Relaxed structures: Fd-3m C(110) on Fd-3m Ge(111)

8 cells of C(110) on 5 of Ge(111), with [001] along [1-21]; the film is strained by −0.6% and −2.6% in the plane and +0.4% along its normal. The learned potential PET-MAD placed the film on the substrate, for up to three pairs of terminations. DFT then relaxed up to 6 Å on each side of the interface, with the rest of the substrate held and the rest of the film rigid, and the same atoms of each slab alone.

The interface (C176Ge70H21), relaxed in r2SCAN+rVV10:
267
Lattice="0 6.9296 0 -10.002 -3.4648 0 0 0 50.4" pbc="T T F"
H -7.991 -2.309 6.55
H -9.992 1.156 6.55
H -5.991 1.156 6.55
H -1.99 1.156 6.55
H -3.99 4.621 6.55
Ge -7.993 -2.308 8.092
Ge -9.993 1.157 8.092
Ge -5.992 1.157 8.092
Ge -1.992 1.157 8.092
Ge -3.992 4.622 8.092
Ge -9.994 -1.153 8.871
Ge -5.993 -1.153 8.871
Ge -7.994 2.312 8.871
Ge -3.993 2.312 8.871
Ge -1.992 5.776 8.871
Ge -9.995 -1.154 11.316
Ge -5.994 -1.154 11.316
Ge -7.994 2.31 11.316
Ge -3.993 2.311 11.316
Ge -1.993 5.775 11.316
Ge -7.995 0 12.138
Ge -3.994 0 12.138
Ge -9.995 3.465 12.138
Ge -5.994 3.465 12.138
Ge -1.993 3.465 12.138
Ge -8.002 0 14.587
Ge -4.001 0 14.587
Ge 0 0 14.587
Ge -6.001 3.465 14.587
Ge -2 3.465 14.587
Ge -8.002 -2.31 15.404
Ge -6.001 1.155 15.404
Ge -2 1.155 15.404
Ge -4.001 4.62 15.404
Ge 0 4.62 15.404
Ge -8.002 -2.31 17.854
Ge -6.001 1.155 17.854
Ge -2 1.155 17.854
Ge -4.001 4.62 17.854
Ge 0 4.62 17.854
Ge -6.001 -1.155 18.671
Ge -8.002 2.31 18.671
Ge -4.001 2.31 18.671
Ge 0 2.31 18.671
Ge -2 5.775 18.671
Ge -6.001 -1.155 21.121
Ge -8.002 2.31 21.121
Ge -4.001 2.31 21.121
Ge 0 2.31 21.121
Ge -2 5.775 21.121
Ge -8.002 0 21.937
Ge -4.001 0 21.937
Ge 0 0 21.937
Ge -6.001 3.465 21.937
Ge -2 3.465 21.937
Ge -3.968 0.015 24.401
Ge -0.002 0.019 24.351
Ge -6.005 3.485 24.35
Ge -2.041 3.48 24.401
Ge -8.006 0.066 24.455
Ge -8.003 -2.278 25.148
Ge -5.932 1.197 25.235
Ge -1.96 1.169 25.226
Ge -4.044 4.634 25.229
Ge -0.073 4.66 25.238
Ge -8 -2.297 27.57
Ge -1.682 0.499 27.575
Ge -5.599 1.721 27.64
Ge -4.321 3.951 27.576
Ge -0.407 5.2 27.64
Ge -8.004 2.169 28.41
Ge -9.914 -2.108 28.984
Ge -3.598 1.137 29.005
Ge -2.406 4.602 29.004
Ge -6.087 4.82 28.982
C -5.534 -0.851 30.443
C -4.215 -0.098 30.442
C -0.471 2.614 30.445
C -8.005 2.689 30.376
C -1.79 3.368 30.44
C -2.965 -0.962 30.496
C -8.005 -0.783 30.539
C -3.041 2.505 30.496
C -4.259 3.354 30.549
C -9.305 3.487 30.453
C -6.704 3.487 30.452
C -9.236 -0.078 30.61
C -6.772 -0.079 30.61
C -1.746 -0.113 30.551
C -5.483 2.666 30.583
C -0.522 6.128 30.584
C -9.261 -2.608 31.732
C -8.003 -1.788 31.707
C -5.498 -1.748 31.731
C -4.245 0.796 31.722
C -9.248 0.898 31.691
C -6.757 0.897 31.692
C -1.753 0.859 31.721
C -5.489 1.678 31.698
C -3.008 1.674 31.743
C -0.507 1.716 31.732
C -8.002 1.766 31.664
C -6.745 4.321 31.731
C -4.253 4.324 31.722
C -1.763 4.262 31.72
C -2.998 5.14 31.746
C -0.515 5.141 31.699
C -8.006 -0.884 32.984
C -5.51 -0.883 32.99
C -2.998 -0.899 32.998
C -9.246 -0.012 32.991
C -6.765 -0.014 32.992
C -4.254 -0.035 32.994
C -1.747 -0.03 32.994
C -8.003 2.587 32.972
C -5.497 2.572 32.993
C -3.006 2.564 32.996
C -0.498 2.581 32.99
C -9.258 3.443 32.989
C -6.748 3.443 32.988
C -4.256 3.434 32.995
C -1.753 3.431 32.994
C -0.508 6.037 32.993
C -9.255 -2.623 34.253
C -8.004 -1.756 34.254
C -5.504 -1.756 34.254
C -9.255 0.842 34.253
C -6.754 0.842 34.253
C -4.253 0.842 34.253
C -1.753 0.842 34.253
C -8.004 1.709 34.254
C -5.504 1.709 34.254
C -3.003 1.709 34.254
C -0.503 1.709 34.254
C -6.754 4.307 34.253
C -4.253 4.307 34.253
C -1.753 4.307 34.253
C -3.003 5.174 34.254
C -0.503 5.174 34.254
C -8.004 -0.89 35.517
C -5.504 -0.89 35.517
C -3.003 -0.89 35.517
C -9.255 -0.024 35.517
C -6.754 -0.024 35.517
C -4.253 -0.024 35.517
C -1.753 -0.024 35.517
C -8.004 2.574 35.517
C -5.504 2.574 35.517
C -3.003 2.574 35.517
C -0.503 2.574 35.517
C -9.255 3.441 35.517
C -6.754 3.441 35.517
C -4.253 3.441 35.517
C -1.753 3.441 35.517
C -0.503 6.039 35.517
C -9.255 -2.623 36.781
C -8.004 -1.756 36.781
C -5.504 -1.756 36.781
C -9.255 0.842 36.781
C -6.754 0.842 36.781
C -4.253 0.842 36.781
C -1.753 0.842 36.781
C -8.004 1.709 36.781
C -5.504 1.709 36.781
C -3.003 1.709 36.781
C -0.503 1.709 36.781
C -6.754 4.307 36.781
C -4.253 4.307 36.781
C -1.753 4.307 36.781
C -3.003 5.174 36.781
C -0.503 5.174 36.781
C -8.004 -0.89 38.045
C -5.504 -0.89 38.045
C -3.003 -0.89 38.045
C -9.255 -0.024 38.045
C -6.754 -0.024 38.045
C -4.253 -0.024 38.045
C -1.753 -0.024 38.045
C -8.004 2.574 38.045
C -5.504 2.574 38.045
C -3.003 2.574 38.045
C -0.503 2.574 38.045
C -9.255 3.441 38.045
C -6.754 3.441 38.045
C -4.253 3.441 38.045
C -1.753 3.441 38.045
C -0.503 6.039 38.045
C -9.255 -2.623 39.309
C -8.004 -1.756 39.309
C -5.504 -1.756 39.309
C -9.255 0.842 39.309
C -6.754 0.842 39.309
C -4.253 0.842 39.309
C -1.753 0.842 39.309
C -8.004 1.709 39.309
C -5.504 1.709 39.309
C -3.003 1.709 39.309
C -0.503 1.709 39.309
C -6.754 4.307 39.309
C -4.253 4.307 39.309
C -1.753 4.307 39.309
C -3.003 5.174 39.309
C -0.503 5.174 39.309
C -8.004 -0.891 40.567
C -5.504 -0.891 40.567
C -3.003 -0.891 40.567
C -9.255 -0.023 40.567
C -6.754 -0.023 40.567
C -4.254 -0.023 40.567
C -1.753 -0.023 40.567
C -8.004 2.574 40.567
C -5.504 2.574 40.567
C -3.003 2.574 40.567
C -0.503 2.574 40.567
C -9.255 3.442 40.567
C -6.754 3.442 40.567
C -4.254 3.442 40.567
C -1.753 3.442 40.567
C -0.503 6.039 40.567
C -9.254 -2.621 41.827
C -8.004 -1.757 41.827
C -5.504 -1.757 41.827
C -9.254 0.844 41.827
C -6.754 0.844 41.827
C -4.253 0.844 41.827
C -1.753 0.844 41.827
C -8.004 1.708 41.827
C -5.504 1.708 41.827
C -3.003 1.708 41.827
C -0.503 1.708 41.827
C -6.754 4.309 41.827
C -4.253 4.309 41.827
C -1.753 4.309 41.827
C -3.003 5.172 41.827
C -0.503 5.172 41.827
C -8.004 -0.877 43.068
C -5.503 -0.877 43.068
C -3.003 -0.877 43.068
C -9.255 -0.036 43.067
C -6.754 -0.036 43.067
C -4.254 -0.036 43.067
C -1.753 -0.036 43.067
C -8.004 2.588 43.068
C -5.503 2.588 43.068
C -3.003 2.588 43.068
C -0.502 2.588 43.068
C -9.255 3.429 43.067
C -6.754 3.429 43.067
C -4.254 3.429 43.067
C -1.753 3.429 43.067
C -0.502 6.053 43.068
H -9.255 -2.89 43.969
H -8.004 -1.485 43.971
H -5.504 -1.485 43.971
H -9.255 0.574 43.969
H -6.754 0.574 43.969
H -4.253 0.575 43.969
H -1.753 0.574 43.969
H -8.004 1.98 43.971
H -5.504 1.98 43.971
H -3.003 1.98 43.971
H -0.503 1.98 43.971
H -6.754 4.039 43.969
H -4.253 4.039 43.969
H -1.753 4.039 43.969
H -3.003 5.445 43.971
H -0.503 5.445 43.971

The strained slab of Fd-3m C(110) alone (C176H16), relaxed in r2SCAN+rVV10:
192
Lattice="0 6.9296 0 -10.002 -3.4648 0 0 0 26.88" pbc="T T F"
C -9.252 -3.144 6.769
C -8 -0.36 6.77
C -5.5 -0.358 6.771
C -3 -0.361 6.77
C -9.25 0.321 6.768
C -6.751 0.322 6.771
C -4.249 0.322 6.769
C -1.75 0.322 6.771
C -8.002 3.105 6.769
C -5.502 3.108 6.769
C -3.001 3.105 6.769
C -0.499 3.107 6.769
C -6.753 3.787 6.769
C -4.25 3.785 6.768
C -1.75 3.786 6.769
C -0.501 6.571 6.771
C -9.253 -2.155 7.856
C -6.752 -2.152 7.855
C -5.501 -1.35 7.855
C -8.003 -1.349 7.857
C -9.252 1.31 7.855
C -6.752 1.313 7.857
C -4.251 1.312 7.854
C -1.751 1.312 7.857
C -8.003 2.116 7.856
C -5.502 2.116 7.854
C -3.001 2.116 7.855
C -0.5 2.115 7.854
C -4.252 4.775 7.854
C -1.751 4.776 7.855
C -3.002 5.579 7.856
C -0.5 5.579 7.856
C -9.255 -3.054 9.148
C -5.501 -0.452 9.148
C -3.005 -0.452 9.148
C -8.004 -0.449 9.149
C -9.256 0.412 9.148
C -6.752 0.411 9.148
C -4.253 0.414 9.147
C -1.754 0.411 9.148
C -8.004 3.014 9.149
C -5.503 3.013 9.148
C -3.003 3.014 9.149
C -0.503 3.012 9.147
C -6.753 3.877 9.147
C -4.254 3.877 9.147
C -1.752 3.877 9.148
C -0.504 6.478 9.148
C -9.253 -2.186 10.407
C -6.752 -2.186 10.407
C -8.002 -1.319 10.407
C -5.502 -1.319 10.407
C -9.253 1.279 10.407
C -6.752 1.279 10.407
C -4.252 1.279 10.407
C -1.751 1.279 10.407
C -8.002 2.146 10.407
C -5.502 2.146 10.407
C -3.001 2.146 10.407
C -0.501 2.146 10.407
C -4.252 4.744 10.407
C -1.751 4.744 10.407
C -3.001 5.611 10.407
C -0.501 5.611 10.407
C -9.253 -3.051 11.671
C -8.002 -0.453 11.671
C -5.502 -0.453 11.671
C -3.001 -0.453 11.671
C -9.253 0.414 11.671
C -6.752 0.414 11.671
C -4.252 0.414 11.671
C -1.751 0.414 11.671
C -8.002 3.011 11.671
C -5.502 3.011 11.671
C -3.001 3.011 11.671
C -0.501 3.011 11.671
C -6.752 3.878 11.671
C -4.252 3.878 11.671
C -1.751 3.878 11.671
C -0.501 6.476 11.671
C -9.253 -2.186 12.935
C -6.752 -2.186 12.935
C -8.002 -1.319 12.935
C -5.502 -1.319 12.935
C -9.253 1.279 12.935
C -6.752 1.279 12.935
C -4.252 1.279 12.935
C -1.751 1.279 12.935
C -8.002 2.146 12.935
C -5.502 2.146 12.935
C -3.001 2.146 12.935
C -0.501 2.146 12.935
C -4.252 4.744 12.935
C -1.751 4.744 12.935
C -3.001 5.611 12.935
C -0.501 5.611 12.935
C -9.253 -3.051 14.199
C -8.002 -0.453 14.199
C -5.502 -0.453 14.199
C -3.001 -0.453 14.199
C -9.253 0.414 14.199
C -6.752 0.414 14.199
C -4.252 0.414 14.199
C -1.751 0.414 14.199
C -8.002 3.011 14.199
C -5.502 3.011 14.199
C -3.001 3.011 14.199
C -0.501 3.011 14.199
C -6.752 3.878 14.199
C -4.252 3.878 14.199
C -1.751 3.878 14.199
C -0.501 6.476 14.199
C -9.253 -2.186 15.462
C -6.752 -2.186 15.462
C -8.002 -1.319 15.462
C -5.502 -1.319 15.462
C -9.253 1.279 15.462
C -6.752 1.279 15.462
C -4.252 1.279 15.462
C -1.751 1.279 15.462
C -8.002 2.146 15.462
C -5.502 2.146 15.462
C -3.001 2.146 15.462
C -0.501 2.146 15.462
C -4.252 4.744 15.462
C -1.751 4.744 15.462
C -3.001 5.611 15.462
C -0.501 5.611 15.462
C -9.253 -3.051 16.721
C -8.002 -0.454 16.721
C -5.502 -0.454 16.721
C -3.001 -0.454 16.721
C -9.253 0.414 16.721
C -6.752 0.414 16.721
C -4.252 0.414 16.721
C -1.751 0.414 16.721
C -8.002 3.011 16.721
C -5.502 3.011 16.721
C -3.001 3.011 16.721
C -0.501 3.011 16.721
C -6.752 3.879 16.721
C -4.252 3.879 16.721
C -1.751 3.879 16.721
C -0.501 6.476 16.721
C -9.252 -2.184 17.981
C -6.752 -2.184 17.981
C -8.002 -1.32 17.981
C -5.502 -1.32 17.981
C -9.252 1.281 17.981
C -6.752 1.281 17.981
C -4.252 1.281 17.981
C -1.751 1.281 17.981
C -8.002 2.145 17.981
C -5.502 2.145 17.981
C -3.001 2.145 17.981
C -0.501 2.145 17.981
C -4.252 4.746 17.981
C -1.751 4.746 17.981
C -3.001 5.609 17.981
C -0.501 5.609 17.981
C -9.253 -3.064 19.221
C -8.002 -0.44 19.222
C -5.502 -0.44 19.222
C -3.001 -0.44 19.222
C -9.253 0.401 19.221
C -6.752 0.401 19.221
C -4.252 0.401 19.221
C -1.751 0.401 19.221
C -8.002 3.025 19.222
C -5.502 3.025 19.222
C -3.001 3.025 19.222
C -0.5 3.025 19.222
C -6.752 3.866 19.221
C -4.252 3.866 19.221
C -1.751 3.866 19.221
C -0.5 6.49 19.222
H -9.253 -2.453 20.123
H -8.002 -1.048 20.125
H -5.502 -1.048 20.125
H -9.253 1.012 20.123
H -6.752 1.012 20.123
H -4.252 1.012 20.123
H -1.751 1.012 20.123
H -8.002 2.417 20.125
H -5.502 2.417 20.125
H -3.001 2.417 20.125
H -0.501 2.417 20.125
H -6.752 4.476 20.123
H -4.252 4.476 20.123
H -1.751 4.476 20.123
H -3.001 5.882 20.125
H -0.501 5.882 20.125
